Relaxed structures from a DFT study of interstitial Cl at the 1/2⟨110⟩ 60° dislocation in Ir (Fm-3m)

They can include metastable forms and reference structures, such as a clean host or a free molecule. Learned potentials proposed many of the starting structures, and made any amorphous part.

The defect in the dipole's cell (ClIr630), relaxed in PBEsol with the first 423 atoms held:
631
Lattice="41.2196 0 -0.6772 1.2199 26.5685 0.7014 0 0 8.1259" pbc="T T T"
Ir 24.336 1.26 -0.314
Ir 26.027 3.374 -0.24
Ir 27.737 5.492 -0.171
Ir 22.82 5.698 -0.175
Ir 40.429 3.069 -0.131
Ir 37.247 5.254 -0.142
Ir 34.148 7.5 -0.118
Ir 38.822 7.468 -0.115
Ir 29.502 7.641 -0.119
Ir 24.94 7.872 -0.109
Ir 20.484 8.04 -0.073
Ir 35.735 9.694 -0.085
Ir 40.367 9.702 -0.11
Ir 31.114 9.81 -0.072
Ir 26.536 10.019 -0.053
Ir 16.011 7.983 0.024
Ir 21.998 10.23 -0.01
Ir 28.119 12.183 -0.007
Ir 23.564 12.403 0.025
Ir 17.475 10.246 0.074
Ir 19.005 12.484 0.07
Ir 25.146 14.57 0.064
Ir 15.953 14.682 0.139
Ir 20.551 14.695 0.09
Ir 22.118 16.889 0.12
Ir 12.946 10.178 0.213
Ir 14.444 12.432 0.158
Ir 11.351 14.57 0.23
Ir 23.715 19.074 0.159
Ir 11.497 7.925 0.259
Ir 9.859 12.287 0.304
Ir 23.893 25.694 0.313
Ir 8.376 9.992 0.387
Ir 5.27 12.09 0.448
Ir 6.76 14.384 0.36
Ir 3.665 16.476 0.445
Ir 2.274 7.549 0.544
Ir 6.922 7.704 0.468
Ir 3.773 9.811 0.503
Ir 2.172 14.21 0.516
Ir 2.463 0.949 0.604
Ir 3.997 3.19 0.607
Ir 0.762 5.301 0.563
Ir 5.506 5.436 0.586
Ir 0.671 11.952 0.553
Ir 7.292 1.122 0.678
Ir 8.803 3.365 0.669
Ir 10.305 5.602 0.677
Ir 12.145 1.304 0.775
Ir 17.028 1.386 0.948
Ir 13.699 3.519 0.879
Ir 21.9 1.357 1.022
Ir 18.641 3.585 1.041
Ir 23.597 3.489 1.104
Ir 15.245 5.711 1.092
Ir 34.88 5.274 1.2
Ir 39.614 5.263 1.228
Ir 30.131 5.398 1.186
Ir 25.317 5.599 1.183
Ir 20.22 5.746 1.175
Ir 36.484 7.469 1.239
Ir 41.159 7.496 1.235
Ir 31.819 7.558 1.235
Ir 27.206 7.746 1.238
Ir 18.258 8.008 1.315
Ir 22.705 7.995 1.259
Ir 33.421 9.737 1.276
Ir 38.051 9.682 1.26
Ir 28.818 9.905 1.289
Ir 24.265 10.141 1.319
Ir 19.733 10.259 1.379
Ir 25.842 12.299 1.363
Ir 21.284 12.469 1.398
Ir 22.851 14.649 1.43
Ir 5.482 23.209 1.39
Ir 6.988 25.452 1.382
Ir 13.752 7.978 1.495
Ir 15.216 10.219 1.49
Ir 16.726 12.467 1.462
Ir 13.652 14.636 1.533
Ir 18.251 14.704 1.465
Ir 15.171 16.891 1.512
Ir 19.802 16.921 1.481
Ir 12.038 19.034 1.535
Ir 16.707 19.131 1.51
Ir 21.382 19.122 1.511
Ir 8.789 21.141 1.481
Ir 13.537 21.285 1.504
Ir 18.272 21.353 1.531
Ir 10.291 23.387 1.456
Ir 15.081 23.522 1.514
Ir 11.82 25.629 1.454
Ir 12.154 12.372 1.579
Ir 9.054 14.484 1.645
Ir 10.546 16.768 1.584
Ir 7.398 18.868 1.626
Ir 23.007 21.306 1.554
Ir 19.867 23.557 1.579
Ir 16.652 25.742 1.564
Ir 21.483 25.749 1.647
Ir 9.222 7.81 1.74
Ir 10.664 10.097 1.656
Ir 7.565 12.187 1.735
Ir 5.95 16.577 1.71
Ir 6.079 9.893 1.807
Ir 4.466 14.286 1.794
Ir 1.602 3.119 1.934
Ir 3.131 5.362 1.928
Ir 4.603 7.618 1.871
Ir 1.461 9.747 1.895
Ir 2.972 12.011 1.86
Ir 4.875 1.031 1.997
Ir 6.399 3.274 1.99
Ir 7.892 5.521 1.958
Ir 9.719 1.218 2.072
Ir 11.224 3.461 2.081
Ir 14.583 1.353 2.225
Ir 19.468 1.397 2.347
Ir 16.165 3.555 2.34
Ir 12.782 5.647 2.277
Ir 24.336 1.26 2.395
Ir 21.138 3.581 2.435
Ir 26.027 3.374 2.469
Ir 27.737 5.492 2.538
Ir 17.706 5.741 2.507
Ir 22.82 5.698 2.534
Ir 40.429 3.069 2.577
Ir 37.247 5.254 2.567
Ir 34.148 7.5 2.59
Ir 38.822 7.468 2.594
Ir 29.502 7.641 2.589
Ir 24.94 7.872 2.6
Ir 20.484 8.04 2.636
Ir 35.735 9.694 2.624
Ir 40.367 9.702 2.598
Ir 31.114 9.81 2.636
Ir 16.011 7.983 2.732
Ir 26.536 10.019 2.656
Ir 21.998 10.23 2.698
Ir 28.119 12.183 2.702
Ir 23.564 12.403 2.733
Ir 4.559 25.355 2.693
Ir 17.475 10.246 2.783
Ir 19.005 12.484 2.778
Ir 25.146 14.57 2.772
Ir 15.953 14.682 2.848
Ir 20.551 14.695 2.799
Ir 17.486 16.921 2.847
Ir 22.118 16.889 2.828
Ir 6.395 21.055 2.807
Ir 11.166 21.22 2.848
Ir 7.888 23.301 2.78
Ir 12.688 23.464 2.837
Ir 9.407 25.544 2.772
Ir 12.946 10.178 2.922
Ir 14.444 12.432 2.867
Ir 11.351 14.57 2.938
Ir 12.857 16.839 2.896
Ir 9.711 18.96 2.923
Ir 14.371 19.093 2.871
Ir 19.045 19.142 2.863
Ir 23.715 19.074 2.867
Ir 15.905 21.333 2.87
Ir 20.639 21.343 2.898
Ir 17.475 23.554 2.904
Ir 14.233 25.7 2.857
Ir 11.497 7.925 2.968
Ir 9.859 12.287 3.013
Ir 8.244 16.68 2.993
Ir 22.258 23.529 2.953
Ir 23.893 25.694 3.022
Ir 19.07 25.762 2.969
Ir 8.376 9.992 3.096
Ir 6.76 14.384 3.069
Ir 5.106 18.754 3.079
Ir 6.922 7.704 3.177
Ir 3.773 9.811 3.212
Ir 5.27 12.09 3.156
Ir 2.172 14.21 3.225
Ir 3.665 16.476 3.154
Ir 2.463 0.949 3.312
Ir 3.997 3.19 3.316
Ir 0.762 5.301 3.272
Ir 5.506 5.436 3.295
Ir 2.274 7.549 3.253
Ir 0.671 11.952 3.262
Ir 7.292 1.122 3.386
Ir 8.803 3.365 3.377
Ir 10.305 5.602 3.386
Ir 12.145 1.304 3.484
Ir 13.699 3.519 3.587
Ir 17.028 1.386 3.657
Ir 21.9 1.357 3.731
Ir 18.641 3.585 3.749
Ir 23.597 3.489 3.813
Ir 15.245 5.711 3.801
Ir 34.88 5.274 3.908
Ir 39.614 5.263 3.937
Ir 30.131 5.398 3.894
Ir 25.317 5.599 3.892
Ir 20.22 5.746 3.883
Ir 36.484 7.469 3.947
Ir 41.159 7.496 3.944
Ir 31.819 7.558 3.943
Ir 27.206 7.746 3.947
Ir 18.258 8.008 4.023
Ir 22.705 7.995 3.968
Ir 33.421 9.737 3.985
Ir 38.051 9.682 3.968
Ir 28.818 9.905 3.998
Ir 24.265 10.141 4.028
Ir 19.733 10.259 4.088
Ir 25.842 12.299 4.071
Ir 21.284 12.469 4.106
Ir 22.851 14.649 4.139
Ir 5.482 23.209 4.098
Ir 6.988 25.452 4.091
Ir 13.752 7.978 4.203
Ir 15.216 10.219 4.199
Ir 16.726 12.467 4.17
Ir 13.652 14.636 4.241
Ir 18.251 14.704 4.174
Ir 15.171 16.891 4.221
Ir 19.802 16.921 4.19
Ir 12.038 19.034 4.244
Ir 16.707 19.132 4.218
Ir 21.382 19.122 4.219
Ir 8.789 21.141 4.19
Ir 13.537 21.285 4.213
Ir 18.272 21.353 4.239
Ir 10.291 23.387 4.164
Ir 15.081 23.522 4.222
Ir 11.82 25.629 4.163
Ir 12.154 12.372 4.288
Ir 10.546 16.768 4.292
Ir 7.398 18.868 4.335
Ir 23.007 21.306 4.263
Ir 19.867 23.557 4.287
Ir 16.652 25.742 4.273
Ir 9.222 7.81 4.449
Ir 10.664 10.097 4.365
Ir 7.565 12.187 4.444
Ir 9.054 14.484 4.353
Ir 5.95 16.577 4.419
Ir 21.483 25.749 4.355
Ir 6.079 9.893 4.516
Ir 4.466 14.286 4.503
Ir 1.602 3.119 4.642
Ir 3.131 5.362 4.637
Ir 4.603 7.618 4.579
Ir 1.461 9.747 4.604
Ir 2.972 12.011 4.569
Ir 4.875 1.031 4.705
Ir 6.399 3.274 4.699
Ir 7.892 5.521 4.667
Ir 9.719 1.218 4.78
Ir 11.224 3.461 4.79
Ir 14.583 1.353 4.933
Ir 16.165 3.555 5.048
Ir 12.782 5.647 4.985
Ir 24.336 1.26 5.103
Ir 19.468 1.397 5.056
Ir 21.138 3.581 5.144
Ir 26.027 3.374 5.178
Ir 27.737 5.492 5.246
Ir 17.706 5.741 5.216
Ir 22.82 5.698 5.243
Ir 40.429 3.069 5.286
Ir 37.247 5.254 5.275
Ir 34.148 7.5 5.299
Ir 38.822 7.468 5.302
Ir 29.502 7.641 5.298
Ir 24.94 7.872 5.308
Ir 20.484 8.04 5.344
Ir 35.735 9.694 5.333
Ir 40.367 9.702 5.307
Ir 31.114 9.81 5.345
Ir 16.011 7.983 5.441
Ir 26.536 10.019 5.365
Ir 21.998 10.23 5.407
Ir 28.119 12.183 5.411
Ir 23.564 12.403 5.442
Ir 4.559 25.355 5.402
Ir 17.475 10.246 5.492
Ir 19.005 12.484 5.487
Ir 25.146 14.57 5.481
Ir 20.551 14.695 5.508
Ir 22.118 16.889 5.537
Ir 6.395 21.055 5.516
Ir 7.888 23.301 5.489
Ir 12.688 23.464 5.546
Ir 9.407 25.544 5.481
Ir 12.946 10.178 5.63
Ir 14.444 12.432 5.576
Ir 11.351 14.57 5.647
Ir 15.953 14.682 5.556
Ir 12.857 16.839 5.605
Ir 17.486 16.921 5.556
Ir 9.711 18.96 5.631
Ir 14.371 19.093 5.58
Ir 19.045 19.142 5.572
Ir 23.715 19.074 5.576
Ir 11.166 21.22 5.557
Ir 15.905 21.333 5.579
Ir 20.639 21.343 5.607
Ir 17.475 23.554 5.613
Ir 14.233 25.7 5.565
Ir 11.497 7.925 5.676
Ir 9.859 12.287 5.722
Ir 8.244 16.68 5.702
Ir 22.258 23.529 5.662
Ir 23.893 25.694 5.73
Ir 19.07 25.762 5.678
Ir 8.376 9.992 5.804
Ir 6.76 14.384 5.778
Ir 5.106 18.754 5.788
Ir 6.922 7.704 5.885
Ir 3.773 9.811 5.921
Ir 5.27 12.09 5.865
Ir 2.172 14.21 5.933
Ir 3.665 16.476 5.862
Ir 2.463 0.949 6.021
Ir 3.997 3.19 6.024
Ir 0.762 5.301 5.981
Ir 5.506 5.436 6.003
Ir 2.274 7.549 5.961
Ir 0.671 11.952 5.971
Ir 7.292 1.122 6.095
Ir 8.803 3.365 6.086
Ir 10.305 5.602 6.094
Ir 12.145 1.304 6.192
Ir 13.699 3.519 6.296
Ir 17.028 1.386 6.366
Ir 21.9 1.357 6.439
Ir 23.597 3.489 6.521
Ir 18.641 3.585 6.458
Ir 15.245 5.711 6.509
Ir 34.88 5.274 6.617
Ir 39.614 5.263 6.645
Ir 30.131 5.398 6.603
Ir 25.317 5.599 6.6
Ir 20.22 5.746 6.592
Ir 36.484 7.469 6.656
Ir 41.159 7.496 6.652
Ir 31.819 7.558 6.652
Ir 27.206 7.746 6.655
Ir 18.258 8.008 6.732
Ir 22.705 7.995 6.677
Ir 33.421 9.737 6.694
Ir 38.051 9.682 6.677
Ir 28.818 9.905 6.707
Ir 24.265 10.141 6.737
Ir 19.733 10.259 6.796
Ir 25.842 12.299 6.78
Ir 21.284 12.469 6.815
Ir 22.851 14.649 6.848
Ir 5.482 23.209 6.807
Ir 6.988 25.452 6.799
Ir 13.752 7.978 6.912
Ir 15.216 10.219 6.908
Ir 16.726 12.467 6.879
Ir 18.251 14.704 6.882
Ir 15.171 16.891 6.929
Ir 19.802 16.921 6.899
Ir 16.707 19.132 6.927
Ir 21.382 19.122 6.928
Ir 8.789 21.141 6.899
Ir 13.537 21.285 6.922
Ir 18.272 21.353 6.948
Ir 10.291 23.387 6.873
Ir 15.081 23.522 6.931
Ir 11.82 25.629 6.871
Ir 12.154 12.372 6.997
Ir 13.652 14.636 6.95
Ir 10.546 16.768 7.001
Ir 7.398 18.868 7.043
Ir 12.038 19.034 6.952
Ir 23.007 21.306 6.971
Ir 19.867 23.557 6.996
Ir 16.652 25.742 6.982
Ir 10.664 10.097 7.074
Ir 9.054 14.484 7.062
Ir 5.95 16.577 7.128
Ir 21.483 25.749 7.064
Ir 9.222 7.81 7.158
Ir 6.079 9.893 7.224
Ir 7.565 12.187 7.153
Ir 4.466 14.286 7.211
Ir 3.131 5.362 7.346
Ir 4.603 7.618 7.288
Ir 1.461 9.747 7.313
Ir 2.972 12.011 7.277
Ir 4.875 1.031 7.414
Ir 1.602 3.119 7.351
Ir 6.399 3.274 7.407
Ir 7.892 5.521 7.376
Ir 9.719 1.218 7.489
Ir 11.224 3.461 7.498
Ir 14.583 1.353 7.642
Ir 12.782 5.647 7.694
Ir 19.468 1.397 7.765
Ir 16.165 3.555 7.757
Ir 21.138 3.581 7.852
Ir 17.706 5.741 7.925
Ir 4.559 25.355 8.11
Ir 6.395 21.055 8.225
Ir 7.888 23.301 8.198
Ir 9.407 25.544 8.19
Ir 12.857 16.839 8.313
Ir 17.486 16.921 8.265
Ir 9.711 18.96 8.34
Ir 14.371 19.093 8.289
Ir 19.045 19.142 8.28
Ir 11.166 21.22 8.266
Ir 15.905 21.333 8.287
Ir 20.639 21.343 8.316
Ir 12.688 23.464 8.254
Ir 17.475 23.554 8.321
Ir 14.233 25.7 8.274
Ir 8.244 16.68 8.411
Ir 22.258 23.529 8.371
Ir 19.07 25.762 8.387
Ir 5.106 18.754 8.497
Ir 29.183 1.046 -0.284
Ir 34.025 0.856 -0.23
Ir 38.873 0.867 -0.161
Ir 35.649 3.055 -0.177
Ir 30.857 3.168 -0.216
Ir 32.511 5.318 -0.157
Ir 37.293 11.894 -0.069
Ir 38.824 14.123 -0.065
Ir 40.339 16.362 -0.09
Ir 41.812 18.605 -0.088
Ir 32.69 11.979 -0.036
Ir 34.262 14.144 -0.007
Ir 29.701 14.347 0.031
Ir 35.822 16.301 0.002
Ir 37.337 18.578 0.047
Ir 31.267 16.485 0.069
Ir 26.717 16.732 0.104
Ir 32.848 18.625 0.123
Ir 28.315 18.892 0.148
Ir 29.993 21.038 0.199
Ir 25.342 21.242 0.206
Ir 40.393 20.892 0.341
Ir 31.871 23.152 0.292
Ir 27.031 23.387 0.27
Ir 28.719 25.507 0.341
Ir 36.949 23.068 0.444
Ir 33.536 25.306 0.364
Ir 41.857 23.094 0.54
Ir 38.541 25.241 0.474
Ir 31.603 0.947 1.093
Ir 26.762 1.156 1.055
Ir 28.447 3.268 1.126
Ir 36.46 0.86 1.152
Ir 33.258 3.086 1.16
Ir 38.045 3.059 1.202
Ir 41.105 14.152 1.246
Ir 34.99 11.92 1.305
Ir 39.591 11.909 1.261
Ir 30.398 12.066 1.332
Ir 36.549 14.104 1.327
Ir 38.075 16.344 1.317
Ir 2.156 25.296 1.289
Ir 31.981 14.231 1.369
Ir 27.422 14.453 1.402
Ir 33.545 16.383 1.397
Ir 28.994 16.615 1.443
Ir 35.105 18.498 1.387
Ir 39.559 18.607 1.367
Ir 3.994 20.985 1.353
Ir 24.422 16.823 1.467
Ir 30.581 18.749 1.493
Ir 26.024 18.994 1.511
Ir 32.188 20.817 1.564
Ir 37.93 20.868 1.611
Cl 34.392 21.1 1.585
Ir 27.673 21.151 1.566
Ir 29.432 23.284 1.633
Ir 24.64 23.473 1.614
Ir 34.418 23.308 1.718
Ir 31.138 25.389 1.714
Ir 26.304 25.61 1.684
Ir 2.841 18.652 1.836
Ir 39.406 23.056 1.809
Ir 36.157 25.246 1.812
Ir 0.065 0.901 1.918
Ir 1.387 16.401 1.874
Ir 40.959 25.256 1.895
Ir 29.183 1.045 2.424
Ir 34.033 0.858 2.48
Ir 38.876 0.872 2.55
Ir 35.649 3.055 2.533
Ir 30.858 3.166 2.495
Ir 1.544 20.935 2.512
Ir 32.51 5.318 2.55
Ir 37.293 11.892 2.64
Ir 38.823 14.124 2.645
Ir 40.337 16.362 2.614
Ir 41.815 18.597 2.613
Ir 32.69 11.98 2.673
Ir 34.261 14.148 2.705
Ir 29.701 14.346 2.741
Ir 35.813 16.338 2.718
Ir 3.071 23.127 2.682
Ir 31.267 16.48 2.779
Ir 26.718 16.734 2.813
Ir 32.855 18.608 2.817
Ir 37.303 18.608 2.778
Ir 28.318 18.895 2.862
Ir 29.994 21.048 2.939
Ir 25.342 21.242 2.918
Ir 31.889 23.161 2.993
Ir 27.03 23.386 2.979
Ir 40.378 20.881 3.052
Ir 33.559 25.311 3.129
Ir 28.717 25.506 3.053
Ir 37.027 23.063 3.152
Ir 41.859 23.085 3.248
Ir 38.554 25.251 3.197
Ir 35.782 20.803 3.308
Ir 31.611 0.947 3.811
Ir 26.761 1.156 3.765
Ir 28.448 3.266 3.834
Ir 36.438 0.838 3.863
Ir 33.255 3.093 3.869
Ir 38.038 3.05 3.912
Ir 34.992 11.917 4.012
Ir 39.591 11.908 3.969
Ir 30.398 12.067 4.041
Ir 36.544 14.115 4.029
Ir 41.106 14.151 3.952
Ir 38.077 16.342 4.019
Ir 2.154 25.295 3.999
Ir 31.976 14.228 4.079
Ir 27.424 14.46 4.111
Ir 33.538 16.381 4.109
Ir 39.567 18.583 4.061
Ir 4.006 20.983 4.062
Ir 29.003 16.627 4.154
Ir 24.422 16.824 4.176
Ir 35.075 18.513 4.166
Ir 30.611 18.786 4.203
Ir 26.021 18.996 4.22
Ir 32.331 20.913 4.277
Ir 27.684 21.153 4.281
Ir 29.438 23.285 4.341
Ir 24.64 23.473 4.323
Ir 38.066 20.851 4.376
Ir 34.392 23.044 4.391
Ir 31.146 25.39 4.42
Ir 26.3 25.611 4.393
Ir 2.845 18.649 4.541
Ir 39.44 23.064 4.54
Ir 36.056 25.189 4.512
Ir 0.065 0.902 4.629
Ir 1.388 16.4 4.581
Ir 40.96 25.259 4.606
Ir 29.189 1.045 5.133
Ir 34.032 0.861 5.186
Ir 35.646 3.054 5.241
Ir 30.85 3.182 5.203
Ir 1.601 20.932 5.221
Ir 38.846 0.848 5.255
Ir 32.512 5.321 5.26
Ir 37.293 11.891 5.348
Ir 38.825 14.119 5.35
Ir 40.339 16.358 5.323
Ir 41.819 18.598 5.318
Ir 32.69 11.978 5.382
Ir 34.261 14.139 5.411
Ir 29.7 14.344 5.45
Ir 35.82 16.32 5.421
Ir 3.081 23.135 5.389
Ir 31.276 16.51 5.488
Ir 26.719 16.735 5.52
Ir 37.329 18.575 5.472
Ir 32.873 18.682 5.543
Ir 28.319 18.891 5.566
Ir 34.631 20.764 5.645
Ir 30.01 21.045 5.631
Ir 25.336 21.243 5.625
Ir 31.903 23.166 5.705
Ir 27.035 23.389 5.688
Ir 40.451 20.876 5.757
Ir 36.853 22.919 5.842
Ir 33.603 25.272 5.815
Ir 28.728 25.505 5.759
Ir 38.491 25.193 5.9
Ir 41.872 23.094 5.959
Ir 31.61 0.95 6.505
Ir 26.761 1.156 6.473
Ir 28.448 3.267 6.543
Ir 36.429 0.835 6.567
Ir 38.036 3.047 6.617
Ir 33.256 3.093 6.575
Ir 34.992 11.915 6.721
Ir 39.59 11.91 6.679
Ir 30.398 12.067 6.75
Ir 36.545 14.112 6.739
Ir 41.105 14.153 6.663
Ir 38.082 16.333 6.734
Ir 2.164 25.298 6.707
Ir 31.977 14.233 6.783
Ir 27.423 14.46 6.82
Ir 33.54 16.38 6.818
Ir 35.1 18.492 6.833
Ir 39.582 18.572 6.758
Ir 3.985 20.986 6.766
Ir 29 16.625 6.859
Ir 24.421 16.824 6.884
Ir 30.604 18.782 6.911
Ir 26.021 18.996 6.928
Ir 38.12 20.805 7.009
Ir 32.339 20.904 6.985
Ir 27.685 21.152 6.976
Ir 29.439 23.284 7.049
Ir 24.641 23.474 7.031
Ir 34.373 22.999 7.128
Ir 31.15 25.389 7.129
Ir 26.301 25.611 7.101
Ir 39.428 23.061 7.23
Ir 36.03 25.191 7.213
Ir 0.067 0.902 7.335
Ir 1.387 16.401 7.291
Ir 2.842 18.651 7.254
Ir 40.962 25.261 7.312
Ir 1.584 20.941 7.946
Ir 35.801 20.754 7.983
Ir 3.083 23.135 8.101
